Relaxed surfaces of CaSc2O4 (Pnma)

Miller indices refer to the conventional cell with roughly a = 9.5 Å, b = 3.1 Å, c = 11.1 Å. A slab's termination, or an adsorbate's site, needn't be the most stable one. Unless it was free, the lattice is the bulk crystal's, which may come from another functional.

A (001) slab with F added as an adsorbate (Ca8FO32Sc16, net moment 1 μB), relaxed in r2SCAN with the first 38 atoms held:
57
Lattice="6.2752 0 0 0 9.4392 0 0 0 25.3605" pbc="T T F"
O 2.353 9.341 6.466
O 5.491 9.341 6.466
O 0.784 2.761 7.026
O 3.922 2.761 7.026
Ca 2.353 7.262 7.185
Ca 5.491 7.262 7.185
Sc 0.784 0.714 7.398
Sc 3.922 0.714 7.398
Sc 2.353 3.942 7.424
Sc 5.491 3.942 7.424
O 0.784 5.505 7.468
O 3.922 5.505 7.468
O 0.784 8.192 8.588
O 3.922 8.192 8.588
O 2.353 1.155 9.014
O 5.491 1.155 9.014
O 2.353 4.086 9.405
O 5.491 4.086 9.405
Sc 0.784 5.497 9.871
Sc 3.922 5.497 9.871
Sc 2.353 8.759 9.953
Sc 5.491 8.759 9.953
Ca 0.784 2.356 10.266
Ca 3.922 2.356 10.266
O 2.353 6.698 10.598
O 5.491 6.698 10.598
O 0.784 9.242 11.2
O 3.922 9.242 11.2
O 0.784 4.522 11.661
O 3.922 4.522 11.661
O 2.353 1.979 12.262
O 5.491 1.979 12.262
Ca 0.784 7.075 12.595
Ca 3.922 7.075 12.595
Sc 2.353 4.039 12.908
Sc 5.491 4.039 12.908
Sc 0.784 0.777 12.99
Sc 3.922 0.777 12.99
O 2.327 8.763 13.415
O 5.519 8.758 13.401
O 2.362 5.891 13.842
O 5.486 5.884 13.866
O 0.766 3.56 14.33
O 3.927 3.557 14.327
O 3.93 0.744 15.116
O 0.785 0.798 15.332
Sc 0.866 5.525 15.368
Sc 3.86 5.514 15.393
Sc 2.36 8.732 15.392
Sc 5.492 8.676 15.372
Ca 5.422 2.432 15.798
O 0.797 7.51 15.779
O 3.918 7.51 15.798
Ca 2.406 2.594 15.888
O 5.522 4.66 16.366
O 2.348 4.799 16.402
F 3.953 2.253 17.374

A (001) slab with F added as an adsorbate (Ca8FO32Sc16, net moment 1 μB), relaxed in r2SCAN with the first 38 atoms held:
57
Lattice="6.2752 0 0 0 9.4392 0 0 0 25.3605" pbc="T T F"
O 2.353 9.341 6.466
O 5.491 9.341 6.466
O 0.784 2.761 7.026
O 3.922 2.761 7.026
Ca 2.353 7.262 7.185
Ca 5.491 7.262 7.185
Sc 0.784 0.714 7.398
Sc 3.922 0.714 7.398
Sc 2.353 3.942 7.424
Sc 5.491 3.942 7.424
O 0.784 5.505 7.468
O 3.922 5.505 7.468
O 0.784 8.192 8.588
O 3.922 8.192 8.588
O 2.353 1.155 9.014
O 5.491 1.155 9.014
O 2.353 4.086 9.405
O 5.491 4.086 9.405
Sc 0.784 5.497 9.871
Sc 3.922 5.497 9.871
Sc 2.353 8.759 9.953
Sc 5.491 8.759 9.953
Ca 0.784 2.356 10.266
Ca 3.922 2.356 10.266
O 2.353 6.698 10.598
O 5.491 6.698 10.598
O 0.784 9.242 11.2
O 3.922 9.242 11.2
O 0.784 4.522 11.661
O 3.922 4.522 11.661
O 2.353 1.979 12.262
O 5.491 1.979 12.262
Ca 0.784 7.075 12.595
Ca 3.922 7.075 12.595
Sc 2.353 4.039 12.908
Sc 5.491 4.039 12.908
Sc 0.784 0.777 12.99
Sc 3.922 0.777 12.99
O 5.49 8.715 13.371
O 2.353 8.807 13.487
O 2.353 5.858 13.885
O 5.491 5.874 13.87
O 0.802 3.552 14.326
O 3.906 3.556 14.327
O 0.678 0.837 15.142
O 4.027 0.841 15.14
Sc 5.488 8.715 15.336
Sc 0.721 5.519 15.395
Sc 3.983 5.519 15.395
Sc 2.352 8.759 15.575
Ca 5.491 2.574 15.676
Ca 2.354 2.342 15.755
O 0.78 7.506 15.794
O 3.922 7.506 15.794
O 2.355 4.569 16.387
O 5.492 4.716 16.402
F 2.358 0.616 17.187
